Relaxed structures from a DFT study of these cases:
- methylsilane adsorbed on amorphous Si3N4 with 4.3 NH2 and 4.3 NH per nm²
- the reaction N-H* + SiH3Me → N-SiH2Me* + H2 (SiH3Me = methylsilane) on amorphous Si3N4 with 4.3 NH2 and 4.3 NH per nm²

They can include metastable forms and reference structures, such as a clean host or a free molecule. Learned potentials proposed many of the starting structures, and made any amorphous part.

A slab (CH34N46Si32), relaxed in r2SCAN+rVV10 with the first 39 atoms held:
113
Lattice="10.7284 0 0 0.5929 10.8538 0 0 0 27.5" pbc="T T F"
H 2.188 4.547 6
H 5.754 2.33 6.18
H 10.494 4.26 6.169
H 3.997 7.335 6.398
H 6.981 8.052 6.418
H 3.483 2.948 6.589
H 6.258 10.457 6.727
H 5.228 4.858 6.786
Si 1.007 4.578 6.898
H 1.956 8.568 7.009
H 10.335 1.802 7.178
N 3.734 6.919 7.282
Si 5.192 1.868 7.478
N 3.711 2.662 7.536
N 8.811 6.255 7.483
H 2.967 10.382 7.474
N 5.474 0.144 7.553
H 8.732 0.884 7.606
H 11.187 8.916 7.608
N 0.959 6.191 7.706
Si 7.428 7.49 7.714
N 8.138 0.096 7.828
Si 4.791 5.75 7.882
Si 2.231 7.385 7.867
N 10.335 8.554 8.019
N 1.193 3.546 8.276
Si 10.277 6.88 8.401
N 3.258 10.443 8.433
Si 10.619 2.415 8.501
N 6.178 6.616 8.522
Si 6.696 0.455 8.708
N 6.376 2.136 8.84
Si 2.89 3.427 8.774
Si 9.291 9.658 8.783
Si 8.696 4.95 8.914
N 7.897 8.588 8.904
N 9.094 3.269 8.985
N 3.942 4.813 9.137
N 2.371 7.853 9.543
Si 2.262 0.795 9.616
N 0.54 1.137 9.56
Si 3.486 9.261 9.63
Si 7.496 3.03 9.836
N 9.802 5.962 9.787
N 7.274 4.741 9.892
N 3.074 2.263 10
N 4.98 8.627 10.001
Si 6.639 8.917 10.041
Si 6.425 6.201 10.216
N 7.103 10.531 10.344
N 9.646 10.52 10.314
Si 3.919 5.098 10.823
N 3.426 10.56 10.807
Si 10.527 0.266 10.896
Si 1.964 7.071 11.102
N 7.036 7.59 11.101
N 5.012 6.285 11.242
N 2.295 5.347 11.274
Si 10.035 5.744 11.448
N 7.788 2.457 11.455
Si 8.426 10.337 11.509
Si 3.654 2.45 11.624
N 4.634 3.793 11.598
Si 4.702 7.944 11.617
N 0.966 9.682 11.612
N 10.524 4.109 11.818
N 11.109 7.054 11.759
N 3.034 7.995 12.141
N 4.74 1.269 12.24
N 10.483 1.356 12.266
Si 9.432 2.771 12.268
Si 4.378 10.705 12.263
Si 1.458 4.26 12.385
Si 10.639 8.576 12.423
N 8.963 8.864 12.369
Si 6.45 1.773 12.538
H 5.083 4.027 12.477
N 8.728 6.025 12.515
Si 7.921 7.512 12.547
N 2.226 2.702 12.591
N 5.26 9.278 12.59
Si 2.145 9.367 12.841
N 7.386 0.388 12.896
Si 1.268 1.398 13.226
H 8.579 5.322 13.231
N 2.943 10.835 13.316
H 5.773 9.121 13.451
H 7.849 10.669 13.718
N 6.196 2.856 13.834
N 9.002 3.197 13.902
N 0.861 8.812 13.877
N 1.548 4.989 13.953
H 1.173 5.926 14.019
N 7.05 7.658 14.039
H 4.515 5.783 14.114
H 6.907 3.478 14.185
H 6.397 6.922 14.278
H 8.548 2.441 14.404
H 5.377 2.77 14.411
H 9.847 3.415 14.421
H 0.973 8.15 14.631
H 1.198 4.417 14.712
N 0.776 1.827 14.833
H 7.637 7.836 14.844
H 10.717 1.278 15.161
H 3.317 3.367 15.234
H 1.525 1.71 15.506
Si 4.081 5.699 15.531
H 2.968 6.643 15.789
C 3.726 3.938 16.069
H 5.235 6.199 16.344
H 4.633 3.451 16.434
H 2.997 3.92 16.882

A slab (CH34N46Si32), relaxed in r2SCAN+rVV10 with the first 39 atoms held:
113
Lattice="10.7284 0 0 0.5929 10.8538 0 0 0 27.5" pbc="T T F"
H 2.188 4.547 6
H 5.754 2.33 6.18
H 10.494 4.26 6.169
H 3.997 7.335 6.398
H 6.981 8.052 6.418
H 3.483 2.948 6.589
H 6.258 10.457 6.727
H 5.228 4.858 6.786
Si 1.007 4.578 6.898
H 1.956 8.568 7.009
H 10.335 1.802 7.178
N 3.734 6.919 7.282
Si 5.192 1.868 7.478
N 3.711 2.662 7.536
N 8.811 6.255 7.483
H 2.967 10.382 7.474
N 5.474 0.144 7.553
H 8.732 0.884 7.606
H 11.187 8.916 7.608
N 0.959 6.191 7.706
Si 7.428 7.49 7.714
N 8.138 0.096 7.828
Si 4.791 5.75 7.882
Si 2.231 7.385 7.867
N 10.335 8.554 8.019
N 1.193 3.546 8.276
Si 10.277 6.88 8.401
N 3.258 10.443 8.433
Si 10.619 2.415 8.501
N 6.178 6.616 8.522
Si 6.696 0.455 8.708
N 6.376 2.136 8.84
Si 2.89 3.427 8.774
Si 9.291 9.658 8.783
Si 8.696 4.95 8.914
N 7.897 8.588 8.904
N 9.094 3.269 8.985
N 3.942 4.813 9.137
N 2.371 7.853 9.543
Si 2.262 0.795 9.616
N 0.54 1.138 9.561
Si 3.486 9.261 9.629
Si 7.495 3.03 9.838
N 9.802 5.962 9.786
N 7.275 4.741 9.892
N 3.075 2.263 9.999
N 4.98 8.628 10.002
Si 6.639 8.917 10.041
Si 6.425 6.201 10.215
N 7.102 10.531 10.344
N 9.646 10.524 10.314
Si 3.921 5.096 10.822
N 3.427 10.559 10.808
Si 10.526 0.269 10.896
Si 1.965 7.069 11.104
N 7.037 7.59 11.101
N 5.011 6.285 11.24
N 2.297 5.346 11.277
Si 10.035 5.742 11.447
N 7.786 2.46 11.458
Si 8.425 10.34 11.508
Si 3.656 2.45 11.622
N 4.641 3.791 11.592
Si 4.703 7.943 11.618
N 0.965 9.682 11.607
N 10.525 4.109 11.819
N 11.11 7.052 11.762
N 3.034 7.995 12.143
N 4.741 1.268 12.239
N 10.484 1.357 12.269
Si 9.432 2.772 12.272
Si 4.379 10.706 12.263
Si 1.459 4.26 12.388
Si 10.638 8.577 12.42
N 8.962 8.866 12.368
Si 6.449 1.775 12.543
H 5.08 4.029 12.476
N 8.726 6.022 12.512
Si 7.924 7.512 12.544
N 2.23 2.704 12.589
N 5.261 9.277 12.591
Si 2.145 9.37 12.836
N 7.386 0.39 12.896
Si 1.272 1.402 13.227
H 8.584 5.322 13.233
N 2.943 10.834 13.316
H 5.766 9.112 13.456
H 7.856 10.675 13.721
N 6.193 2.841 13.853
N 9.001 3.203 13.903
H 4.46 5.664 13.937
N 0.858 8.817 13.874
N 1.536 4.982 13.963
H 1.071 5.878 14.042
N 7.062 7.655 14.046
H 6.887 3.484 14.198
H 6.505 6.856 14.327
H 8.538 2.456 14.409
H 5.351 2.782 14.402
H 9.847 3.416 14.422
H 0.973 8.151 14.623
H 1.247 4.367 14.715
N 0.789 1.84 14.833
H 7.658 7.909 14.824
H 10.747 1.283 15.184
Si 4.289 5.481 15.395
H 1.552 1.756 15.495
H 3.793 4.115 15.702
H 3.547 7.804 15.766
H 5.669 5.549 15.976
H 2.211 6.675 16.025
C 3.275 6.835 16.191
H 3.454 6.875 17.266

A slab (CH34N46Si32), relaxed in r2SCAN+rVV10 with the first 39 atoms held:
113
Lattice="10.7284 0 0 0.5929 10.8538 0 0 0 27.5" pbc="T T F"
H 2.188 4.547 6
H 5.754 2.33 6.18
H 10.494 4.26 6.169
H 3.997 7.335 6.398
H 6.981 8.052 6.418
H 3.483 2.948 6.589
H 6.258 10.457 6.727
H 5.228 4.858 6.786
Si 1.007 4.578 6.898
H 1.956 8.568 7.009
H 10.335 1.802 7.178
N 3.734 6.919 7.282
Si 5.192 1.868 7.478
N 3.711 2.662 7.536
N 8.811 6.255 7.483
H 2.967 10.382 7.474
N 5.474 0.144 7.553
H 8.732 0.884 7.606
H 11.187 8.916 7.608
N 0.959 6.191 7.706
Si 7.428 7.49 7.714
N 8.138 0.096 7.828
Si 4.791 5.75 7.882
Si 2.231 7.385 7.867
N 10.335 8.554 8.019
N 1.193 3.546 8.276
Si 10.277 6.88 8.401
N 3.258 10.443 8.433
Si 10.619 2.415 8.501
N 6.178 6.616 8.522
Si 6.696 0.455 8.708
N 6.376 2.136 8.84
Si 2.89 3.427 8.774
Si 9.291 9.658 8.783
Si 8.696 4.95 8.914
N 7.897 8.588 8.904
N 9.094 3.269 8.985
N 3.942 4.813 9.137
N 2.371 7.853 9.543
Si 2.262 0.795 9.616
N 0.54 1.138 9.561
Si 3.486 9.261 9.629
Si 7.495 3.03 9.838
N 9.802 5.962 9.786
N 7.275 4.741 9.892
N 3.076 2.262 9.999
N 4.98 8.628 10.002
Si 6.639 8.917 10.041
Si 6.425 6.2 10.215
N 7.102 10.531 10.344
N 9.646 10.522 10.314
Si 3.921 5.096 10.822
N 3.426 10.559 10.808
Si 10.526 0.267 10.897
Si 1.965 7.069 11.104
N 7.038 7.589 11.1
N 5.012 6.285 11.241
N 2.297 5.346 11.277
Si 10.036 5.742 11.447
N 7.787 2.459 11.458
Si 8.425 10.339 11.509
Si 3.657 2.45 11.621
N 4.641 3.791 11.592
Si 4.702 7.943 11.618
N 0.965 9.681 11.608
N 10.525 4.108 11.816
N 11.11 7.052 11.762
N 3.034 7.995 12.143
N 4.742 1.268 12.239
N 10.485 1.356 12.269
Si 9.432 2.771 12.271
Si 4.379 10.705 12.262
Si 1.458 4.258 12.386
Si 10.638 8.577 12.421
N 8.961 8.864 12.37
Si 6.449 1.775 12.543
H 5.082 4.026 12.476
N 8.728 6.022 12.514
Si 7.922 7.51 12.544
N 2.229 2.703 12.587
N 5.262 9.277 12.591
Si 2.145 9.369 12.837
N 7.386 0.39 12.897
Si 1.273 1.402 13.227
H 8.579 5.319 13.23
N 2.944 10.834 13.316
H 5.764 9.113 13.457
H 7.854 10.673 13.721
N 6.189 2.851 13.845
N 9.003 3.2 13.903
N 0.859 8.816 13.875
N 1.531 4.977 13.962
H 4.438 5.685 13.964
H 1.065 5.872 14.044
N 7.053 7.647 14.042
H 6.896 3.471 14.206
H 6.469 6.859 14.298
H 8.547 2.448 14.408
H 5.369 2.76 14.421
H 9.85 3.417 14.42
H 0.973 8.151 14.625
H 1.244 4.359 14.712
N 0.791 1.842 14.833
H 7.647 7.864 14.833
H 10.754 1.281 15.188
Si 4.254 5.474 15.417
H 1.557 1.762 15.492
H 3.78 4.094 15.697
H 3.473 7.777 15.845
H 5.625 5.56 16.019
H 2.146 6.622 16.032
C 3.204 6.79 16.229
H 3.355 6.796 17.31

A slab (CH34N46Si32), relaxed in r2SCAN+rVV10 with the first 39 atoms held:
113
Lattice="10.7284 0 0 0.5929 10.8538 0 0 0 27.5" pbc="T T F"
H 2.188 4.547 6
H 5.754 2.33 6.18
H 10.494 4.26 6.169
H 3.997 7.335 6.398
H 6.981 8.052 6.418
H 3.483 2.948 6.589
H 6.258 10.457 6.727
H 5.228 4.858 6.786
Si 1.007 4.578 6.898
H 1.956 8.568 7.009
H 10.335 1.802 7.178
N 3.734 6.919 7.282
Si 5.192 1.868 7.478
N 3.711 2.662 7.536
N 8.811 6.255 7.483
H 2.967 10.382 7.474
N 5.474 0.144 7.553
H 8.732 0.884 7.606
H 11.187 8.916 7.608
N 0.959 6.191 7.706
Si 7.428 7.49 7.714
N 8.138 0.096 7.828
Si 4.791 5.75 7.882
Si 2.231 7.385 7.867
N 10.335 8.554 8.019
N 1.193 3.546 8.276
Si 10.277 6.88 8.401
N 3.258 10.443 8.433
Si 10.619 2.415 8.501
N 6.178 6.616 8.522
Si 6.696 0.455 8.708
N 6.376 2.136 8.84
Si 2.89 3.427 8.774
Si 9.291 9.658 8.783
Si 8.696 4.95 8.914
N 7.897 8.588 8.904
N 9.094 3.269 8.985
N 3.942 4.813 9.137
N 2.371 7.853 9.543
Si 2.262 0.795 9.616
N 0.54 1.137 9.56
Si 3.486 9.261 9.63
Si 7.496 3.03 9.836
N 9.801 5.962 9.787
N 7.275 4.741 9.893
N 3.074 2.263 10.001
N 4.98 8.627 10
Si 6.639 8.917 10.04
Si 6.424 6.201 10.216
N 7.103 10.531 10.344
N 9.646 10.522 10.314
Si 3.92 5.097 10.823
N 3.427 10.56 10.807
Si 10.527 0.266 10.896
Si 1.964 7.071 11.102
N 7.035 7.591 11.102
N 5.011 6.285 11.241
N 2.295 5.347 11.275
Si 10.035 5.744 11.448
N 7.787 2.457 11.455
Si 8.426 10.338 11.508
Si 3.654 2.45 11.624
N 4.634 3.793 11.598
Si 4.702 7.944 11.617
N 0.966 9.682 11.611
N 10.524 4.109 11.818
N 11.109 7.054 11.759
N 3.034 7.995 12.141
N 4.74 1.269 12.242
N 10.483 1.356 12.266
Si 9.432 2.771 12.269
Si 4.378 10.706 12.263
Si 1.457 4.261 12.384
Si 10.639 8.577 12.423
N 8.963 8.864 12.368
Si 6.45 1.773 12.538
H 5.084 4.026 12.478
N 8.728 6.026 12.516
Si 7.921 7.513 12.546
N 2.226 2.703 12.592
N 5.26 9.278 12.59
Si 2.146 9.367 12.84
N 7.385 0.388 12.897
Si 1.268 1.399 13.227
H 8.578 5.323 13.232
N 2.943 10.835 13.316
H 5.773 9.119 13.451
H 7.845 10.668 13.717
N 6.197 2.858 13.833
N 9.003 3.196 13.902
N 0.86 8.813 13.877
N 1.544 4.993 13.953
H 1.161 5.928 14.013
N 7.051 7.661 14.04
H 4.504 5.759 14.081
H 6.911 3.477 14.183
H 6.405 6.92 14.285
H 8.551 2.439 14.405
H 5.382 2.77 14.415
H 9.849 3.413 14.42
H 0.974 8.148 14.628
H 1.19 4.42 14.71
N 0.776 1.828 14.833
H 7.641 7.845 14.842
H 10.724 1.272 15.165
H 3.326 3.333 15.164
H 1.528 1.722 15.504
Si 4.085 5.661 15.501
H 3.003 6.632 15.789
C 3.691 3.902 16.021
H 5.263 6.119 16.305
H 4.571 3.409 16.441
H 2.913 3.891 16.787

A slab (CH34N46Si32), relaxed in r2SCAN+rVV10 with the first 39 atoms held:
113
Lattice="10.7284 0 0 0.5929 10.8538 0 0 0 27.5" pbc="T T F"
H 2.188 4.547 6
H 5.754 2.33 6.18
H 10.494 4.26 6.169
H 3.997 7.335 6.398
H 6.981 8.052 6.418
H 3.483 2.948 6.589
H 6.258 10.457 6.727
H 5.228 4.858 6.786
Si 1.007 4.578 6.898
H 1.956 8.568 7.009
H 10.335 1.802 7.178
N 3.734 6.919 7.282
Si 5.192 1.868 7.478
N 3.711 2.662 7.536
N 8.811 6.255 7.483
H 2.967 10.382 7.474
N 5.474 0.144 7.553
H 8.732 0.884 7.606
H 11.187 8.916 7.608
N 0.959 6.191 7.706
Si 7.428 7.49 7.714
N 8.138 0.096 7.828
Si 4.791 5.75 7.882
Si 2.231 7.385 7.867
N 10.335 8.554 8.019
N 1.193 3.546 8.276
Si 10.277 6.88 8.401
N 3.258 10.443 8.433
Si 10.619 2.415 8.501
N 6.178 6.616 8.522
Si 6.696 0.455 8.708
N 6.376 2.136 8.84
Si 2.89 3.427 8.774
Si 9.291 9.658 8.783
Si 8.696 4.95 8.914
N 7.897 8.588 8.904
N 9.094 3.269 8.985
N 3.942 4.813 9.137
N 2.371 7.853 9.543
Si 2.263 0.795 9.616
N 0.541 1.139 9.561
Si 3.485 9.261 9.629
Si 7.495 3.029 9.837
N 9.801 5.962 9.788
N 7.275 4.741 9.894
N 3.079 2.261 9.996
N 4.979 8.625 9.997
Si 6.638 8.918 10.039
Si 6.424 6.2 10.217
N 7.103 10.531 10.343
N 9.647 10.524 10.311
Si 3.919 5.096 10.823
N 3.427 10.558 10.807
Si 10.527 0.267 10.896
Si 1.964 7.069 11.101
N 7.031 7.593 11.103
N 5.012 6.283 11.249
N 2.294 5.346 11.272
Si 10.035 5.743 11.45
N 7.785 2.455 11.456
Si 8.428 10.34 11.506
Si 3.653 2.448 11.622
N 4.633 3.792 11.599
Si 4.703 7.945 11.615
N 0.968 9.68 11.606
N 10.522 4.109 11.823
N 11.11 7.053 11.758
N 3.035 7.992 12.143
N 4.739 1.267 12.238
N 10.479 1.352 12.269
Si 9.43 2.769 12.272
Si 4.375 10.706 12.264
Si 1.458 4.258 12.386
Si 10.641 8.576 12.416
N 8.967 8.865 12.359
Si 6.447 1.769 12.539
H 5.087 4.02 12.478
N 8.728 6.029 12.518
Si 7.924 7.518 12.542
N 2.221 2.697 12.576
N 5.255 9.278 12.59
Si 2.145 9.368 12.838
N 7.383 0.384 12.896
Si 1.269 1.401 13.226
H 8.575 5.326 13.232
N 2.94 10.834 13.315
H 5.803 9.136 13.433
H 7.851 10.665 13.718
N 6.188 2.854 13.834
N 8.996 3.188 13.907
N 0.858 8.815 13.873
N 1.566 4.977 13.955
H 1.218 5.923 14.035
N 7.06 7.69 14.036
H 6.918 3.442 14.202
H 6.365 6.99 14.266
H 8.558 2.418 14.402
H 5.375 2.754 14.419
H 9.846 3.399 14.422
H 4.11 5.856 14.476
H 0.961 8.154 14.628
H 1.212 4.406 14.712
N 0.784 1.853 14.827
H 7.659 7.823 14.841
H 10.776 1.268 15.204
H 5.626 5.284 15.216
C 4.625 5.67 15.421
H 1.56 1.832 15.479
H 3.517 3.14 15.677
H 4.721 6.612 15.965
Si 3.68 4.415 16.426
H 2.339 4.899 16.838
H 4.438 4.098 17.668

A slab (CH34N46Si32), relaxed in r2SCAN+rVV10 with the first 39 atoms held:
113
Lattice="10.7284 0 0 0.5929 10.8538 0 0 0 27.5" pbc="T T F"
H 2.188 4.547 6
H 5.754 2.33 6.18
H 10.494 4.26 6.169
H 3.997 7.335 6.398
H 6.981 8.052 6.418
H 3.483 2.948 6.589
H 6.258 10.457 6.727
H 5.228 4.858 6.786
Si 1.007 4.578 6.898
H 1.956 8.568 7.009
H 10.335 1.802 7.178
N 3.734 6.919 7.282
Si 5.192 1.868 7.478
N 3.711 2.662 7.536
N 8.811 6.255 7.483
H 2.967 10.382 7.474
N 5.474 0.144 7.553
H 8.732 0.884 7.606
H 11.187 8.916 7.608
N 0.959 6.191 7.706
Si 7.428 7.49 7.714
N 8.138 0.096 7.828
Si 4.791 5.75 7.882
Si 2.231 7.385 7.867
N 10.335 8.554 8.019
N 1.193 3.546 8.276
Si 10.277 6.88 8.401
N 3.258 10.443 8.433
Si 10.619 2.415 8.501
N 6.178 6.616 8.522
Si 6.696 0.455 8.708
N 6.376 2.136 8.84
Si 2.89 3.427 8.774
Si 9.291 9.658 8.783
Si 8.696 4.95 8.914
N 7.897 8.588 8.904
N 9.094 3.269 8.985
N 3.942 4.813 9.137
N 2.371 7.853 9.543
Si 2.262 0.795 9.616
N 0.54 1.138 9.562
Si 3.485 9.261 9.629
Si 7.496 3.029 9.838
N 9.802 5.961 9.787
N 7.275 4.741 9.894
N 3.077 2.262 9.998
N 4.979 8.627 10
Si 6.638 8.917 10.039
Si 6.423 6.2 10.215
N 7.103 10.531 10.344
N 9.646 10.521 10.314
Si 3.919 5.097 10.823
N 3.426 10.56 10.808
Si 10.526 0.266 10.898
Si 1.964 7.07 11.102
N 7.034 7.59 11.1
N 5.011 6.285 11.243
N 2.295 5.347 11.273
Si 10.037 5.743 11.448
N 7.787 2.457 11.457
Si 8.426 10.337 11.509
Si 3.655 2.45 11.622
N 4.637 3.792 11.596
Si 4.701 7.944 11.616
N 0.965 9.681 11.612
N 10.524 4.108 11.819
N 11.11 7.053 11.759
N 3.033 7.995 12.141
N 4.74 1.268 12.24
N 10.482 1.354 12.271
Si 9.432 2.77 12.272
Si 4.377 10.706 12.263
Si 1.459 4.259 12.385
Si 10.638 8.575 12.423
N 8.961 8.862 12.369
Si 6.448 1.771 12.54
H 5.081 4.027 12.478
N 8.733 6.027 12.519
Si 7.919 7.51 12.542
N 2.225 2.701 12.581
N 5.26 9.277 12.59
Si 2.144 9.367 12.84
N 7.384 0.387 12.897
Si 1.271 1.402 13.226
H 8.568 5.317 13.223
N 2.942 10.833 13.316
H 5.774 9.124 13.451
H 7.849 10.667 13.719
N 6.198 2.854 13.838
N 9.003 3.196 13.906
N 0.86 8.811 13.877
N 1.554 4.981 13.955
H 1.167 5.911 14.039
N 7.037 7.645 14.033
H 4.417 5.819 14.129
H 6.921 3.463 14.187
H 6.368 6.91 14.231
H 8.567 2.431 14.41
H 5.377 2.782 14.415
H 9.852 3.42 14.417
H 0.972 8.144 14.627
H 1.238 4.394 14.718
N 0.795 1.851 14.831
H 7.637 7.753 14.842
H 10.776 1.277 15.203
H 1.571 1.8 15.482
H 3.751 3.908 15.494
Si 4.124 5.347 15.505
H 6.53 5.032 16.123
H 3.039 6.152 16.118
C 5.669 5.546 16.559
H 5.932 6.6 16.675
H 5.512 5.136 17.559

A slab (CH32N46Si32), relaxed in r2SCAN+rVV10 with the first 39 atoms held:
111
Lattice="10.7284 0 0 0.5929 10.8538 0 0 0 27.5" pbc="T T F"
H 2.188 4.547 6
H 5.754 2.33 6.18
H 10.494 4.261 6.169
H 3.997 7.335 6.398
H 6.981 8.052 6.417
H 3.483 2.948 6.589
H 6.258 10.457 6.727
H 5.228 4.859 6.786
Si 1.007 4.577 6.898
H 1.956 8.568 7.009
H 10.335 1.802 7.178
N 3.734 6.919 7.282
Si 5.192 1.868 7.478
N 3.711 2.662 7.536
N 8.811 6.255 7.483
H 2.967 10.382 7.474
N 5.474 0.144 7.553
H 8.732 0.884 7.605
H 11.187 8.916 7.608
N 0.959 6.191 7.706
Si 7.428 7.49 7.714
N 8.138 0.096 7.828
Si 4.791 5.75 7.882
Si 2.231 7.385 7.867
N 10.335 8.554 8.019
N 1.193 3.546 8.275
Si 10.277 6.88 8.401
N 3.258 10.443 8.433
Si 10.619 2.415 8.501
N 6.178 6.616 8.522
Si 6.697 0.455 8.707
N 6.376 2.136 8.839
Si 2.889 3.427 8.774
Si 9.291 9.658 8.783
Si 8.696 4.95 8.914
N 7.897 8.588 8.904
N 9.094 3.269 8.985
N 3.942 4.813 9.137
N 2.371 7.853 9.543
Si 2.261 0.794 9.616
N 0.54 1.135 9.555
Si 3.487 9.26 9.628
Si 7.497 3.029 9.839
N 9.799 5.964 9.786
N 7.276 4.741 9.895
N 3.066 2.266 10.006
N 4.981 8.623 9.997
Si 6.64 8.918 10.041
Si 6.425 6.2 10.217
N 7.102 10.532 10.344
N 9.645 10.525 10.313
Si 3.919 5.095 10.822
N 3.432 10.559 10.804
Si 10.526 0.272 10.894
Si 1.966 7.065 11.103
N 7.035 7.591 11.103
N 5.013 6.282 11.248
N 2.295 5.339 11.275
Si 10.033 5.75 11.445
N 7.788 2.459 11.459
Si 8.426 10.343 11.509
Si 3.649 2.45 11.63
N 4.632 3.791 11.595
Si 4.704 7.944 11.613
N 0.968 9.685 11.606
N 10.522 4.121 11.823
N 11.11 7.056 11.757
N 3.036 7.993 12.14
N 4.742 1.271 12.242
N 10.488 1.362 12.26
Si 9.434 2.774 12.28
Si 4.382 10.706 12.26
Si 1.443 4.257 12.397
Si 10.641 8.581 12.417
N 8.964 8.867 12.366
Si 6.451 1.776 12.542
H 5.131 3.996 12.455
N 8.733 6.033 12.522
Si 7.922 7.517 12.548
N 2.229 2.712 12.613
N 5.263 9.276 12.587
Si 2.148 9.371 12.833
N 7.385 0.39 12.901
Si 1.267 1.396 13.244
H 8.575 5.322 13.228
N 2.95 10.833 13.308
H 5.788 9.126 13.442
H 7.847 10.668 13.72
N 6.194 2.888 13.818
N 9.021 3.214 13.911
N 0.863 8.816 13.871
N 1.415 4.962 13.979
H 4.652 5.496 14.027
H 0.863 5.813 14.005
N 7.055 7.673 14.044
H 6.944 3.455 14.185
H 6.382 6.954 14.282
H 8.611 2.448 14.435
H 5.413 2.765 14.442
H 9.879 3.458 14.402
H 0.971 8.149 14.621
N 0.724 1.744 14.838
H 3.927 6.914 14.788
H 7.654 7.831 14.844
C 4.15 5.854 14.931
H 10.723 1.113 15.149
Si 2.585 4.872 15.236
H 1.458 1.751 15.534
H 2.987 3.46 15.468
H 4.836 5.748 15.777
H 1.952 5.395 16.48
